Relaxed surfaces of CdSiP2 (I-42d)

Miller indices refer to the conventional cell with roughly a = 5.7 Å, c = 10.4 Å. A slab's termination, or an adsorbate's site, needn't be the most stable one. Unless it was free, the lattice is the bulk crystal's, which may come from another functional.

A (110) slab (6 Cd, 12 P and 6 Si atoms), relaxed in r2SCAN+rVV10:
24
Lattice="6.5872 0 0 -1.6914 6.3664 0 0 0 24.7856" pbc="T T F"
P 2.734 5.717 6.856
P -0.063 2.247 7.436
Cd 2.269 3.377 7.707
Si 6.191 0.062 7.822
P -0.65 5.406 9.163
Cd 1.751 6.333 9.216
Si -0.778 3.147 9.358
P 3.675 2.478 9.631
P 0.378 2.505 11.204
Si 2.528 3.145 11.446
Cd -1.598 6.34 11.398
P 2.595 5.398 11.499
P 3.441 2.215 13.287
Si 1.682 6.329 13.34
Cd -0.753 3.157 13.387
P -0.468 5.688 13.582
P 2.829 5.661 15.155
Si -1.624 6.33 15.427
P 0.195 2.223 15.622
Cd 2.597 3.149 15.569
Si 5.346 3.245 16.964
Cd 3.115 0.194 17.078
P -0.909 5.43 17.35
P 3.58 2.534 17.93

A (102) slab (12 Cd, 24 P and 12 Si atoms), relaxed in r2SCAN+rVV10:
48
Lattice="5.6789 0 0 0 15.4294 0 0 0 24.3404" pbc="T T F"
P 4.271 2.201 6.888
P 4.564 5.749 7.144
P 3.84 13.437 7.125
P 4.172 9.306 7.462
Cd 5.397 11.577 7.747
Cd 5.307 15.419 7.663
Si 5.335 3.78 7.826
Si 5.414 7.59 8.004
Cd 2.987 1.723 9.134
Si 2.981 13.326 9.143
Cd 2.918 5.586 9.173
P 1.535 7.698 9.208
P 1.266 3.662 9.347
Si 2.897 9.515 9.298
P 1.737 11.418 9.263
P 1.515 15.062 9.387
P 4.316 13.373 11.003
P 4.612 1.588 11.167
P 4.073 9.345 11.222
Cd 0.102 11.274 11.238
Si 0.107 15.075 11.17
Si 0.103 3.512 11.273
P 4.34 5.246 11.31
Cd 0.043 7.398 11.328
Cd 2.883 1.438 13.012
P 1.501 3.59 13.03
Si 2.943 5.324 13.068
Cd 2.941 12.992 13.103
P 1.233 14.92 13.119
P 1.773 7.248 13.174
Si 2.946 9.19 13.171
P 1.476 10.892 13.338
P 4.105 5.174 14.993
P 4.355 9.203 14.953
Si 0.057 14.75 15.042
P 4.374 1.138 15.133
P 4.576 12.848 15.077
Cd 0.078 3.249 15.167
Cd 0.148 7.113 15.206
Si 0.142 10.94 15.197
Si 2.575 1.246 16.336
Si 2.495 5.056 16.515
Cd 2.558 12.688 16.593
Cd 2.468 8.847 16.677
P 1.332 14.96 16.879
P 1.725 3.087 17.196
P 1.001 10.829 17.215
P 1.431 6.635 17.453

A (101) slab (12 Cd, 24 P and 12 Si atoms), relaxed in r2SCAN+rVV10:
48
Lattice="5.6789 0 0 0 11.8876 0 0 0 29.347" pbc="T T F"
P 4.902 10.772 7.579
Cd 5.442 8.316 8.21
Cd 2.017 2.773 8.276
P 4.273 6.067 8.423
P 1.023 0.036 8.57
Si 0.118 4.446 9.061
Si 3.084 10.586 9.103
P 1.939 8.648 9.507
P 4.38 2.705 9.612
Si 2.987 6.75 10.197
Si 5.512 0.88 10.367
P 1.417 5.225 10.764
P 4.152 11.126 10.973
Cd 0.148 9.171 11.426
Cd 2.852 3.284 11.598
P 1.134 1.447 12.133
P 4.068 7.373 12.109
Cd 5.675 5.555 12.835
Cd 2.727 11.522 12.998
P 4.274 3.586 13.678
P 1.39 9.485 13.651
Si 0.004 1.879 14.035
Si 2.875 7.831 13.995
P 1.739 5.994 14.636
P 4.579 0.049 14.711
Si 2.844 4.164 15.312
Si 0.036 10.099 15.352
P 1.434 2.457 15.669
P 4.23 8.446 15.696
Cd 5.566 6.409 16.349
Cd 2.836 0.488 16.512
P 3.973 4.595 17.214
P 1.228 10.558 17.238
Cd 0.013 2.759 17.75
Cd 2.988 8.759 17.921
P 1.313 6.804 18.374
P 4.256 0.818 18.583
Si 2.673 5.162 18.98
Si 0.147 11.18 19.15
P 1.541 3.337 19.735
P 4.778 9.282 19.84
Si 0.244 7.344 20.244
Si 2.957 1.596 20.286
P 3.863 6.007 20.777
P 1.434 11.863 20.924
Cd 4.856 3.269 21.071
Cd 2.603 9.614 21.137
P 2.062 7.158 21.768

A (103) slab (16 Cd, 32 P and 16 Si atoms), relaxed in r2SCAN+rVV10 with the first 26 atoms held:
64
Lattice="5.6789 0 0 0 19.9829 0 0 0 26.2516" pbc="T T F"
P 1.42 4.709 11.035
P 4.259 14.7 11.035
Cd 2.839 6.822 11.271
Cd 0 16.814 11.271
P 1.161 8.715 11.642
P 4 18.707 11.642
Cd 0 0.616 12.013
Cd 2.839 10.608 12.013
P 4.259 2.73 12.248
P 1.42 12.721 12.248
Si 0 4.402 12.755
Si 2.839 14.393 12.755
P 4.518 6.294 13.126
P 1.679 16.286 13.126
Si 0 8.187 13.497
Si 2.839 18.178 13.497
P 4.259 9.859 14.003
P 1.42 19.85 14.003
Cd 2.839 1.981 14.239
Cd 0 11.972 14.239
P 1.161 3.873 14.61
P 4 13.865 14.61
Cd 2.839 5.766 14.981
Cd 0 15.758 14.981
P 1.42 7.88 15.216
P 4.259 17.871 15.216
P 2.263 5.264 7.493
P 1.407 9.158 7.936
P 4.107 19.488 7.973
Si 2.651 7.339 8.283
P 0.944 13.446 8.435
Si 5.05 17.486 8.392
P 3.686 3.834 8.533
Cd 5.327 1.606 8.568
Cd 2.478 11.45 8.642
Cd 0.103 5.199 8.927
Cd 2.552 15.22 9.209
P 1.435 17.554 9.186
P 4.51 7.383 9.361
Si 0.053 9.211 9.753
Si 2.795 19.281 9.761
P 1.648 1.223 10.132
P 4.537 11.088 10.096
Si 0.064 13.019 10.422
Si 2.848 3.114 10.524
Si 0.009 19.466 15.728
Si 2.904 9.561 15.829
P 4.487 1.374 16.12
P 1.697 11.492 16.156
Si 5.634 3.299 16.491
Si 2.893 13.369 16.499
P 1.67 15.197 16.891
Cd 5.392 7.36 17.042
P 4.274 5.026 17.065
Cd 2.942 17.381 17.325
Cd 5.318 11.13 17.61
Cd 2.488 0.991 17.684
P 0.846 18.746 17.719
P 3.783 9.134 17.817
Si 2.211 5.094 17.859
Si 5.49 15.241 17.969
P 1.267 3.092 18.278
P 4.246 13.422 18.315
P 5.102 17.316 18.758
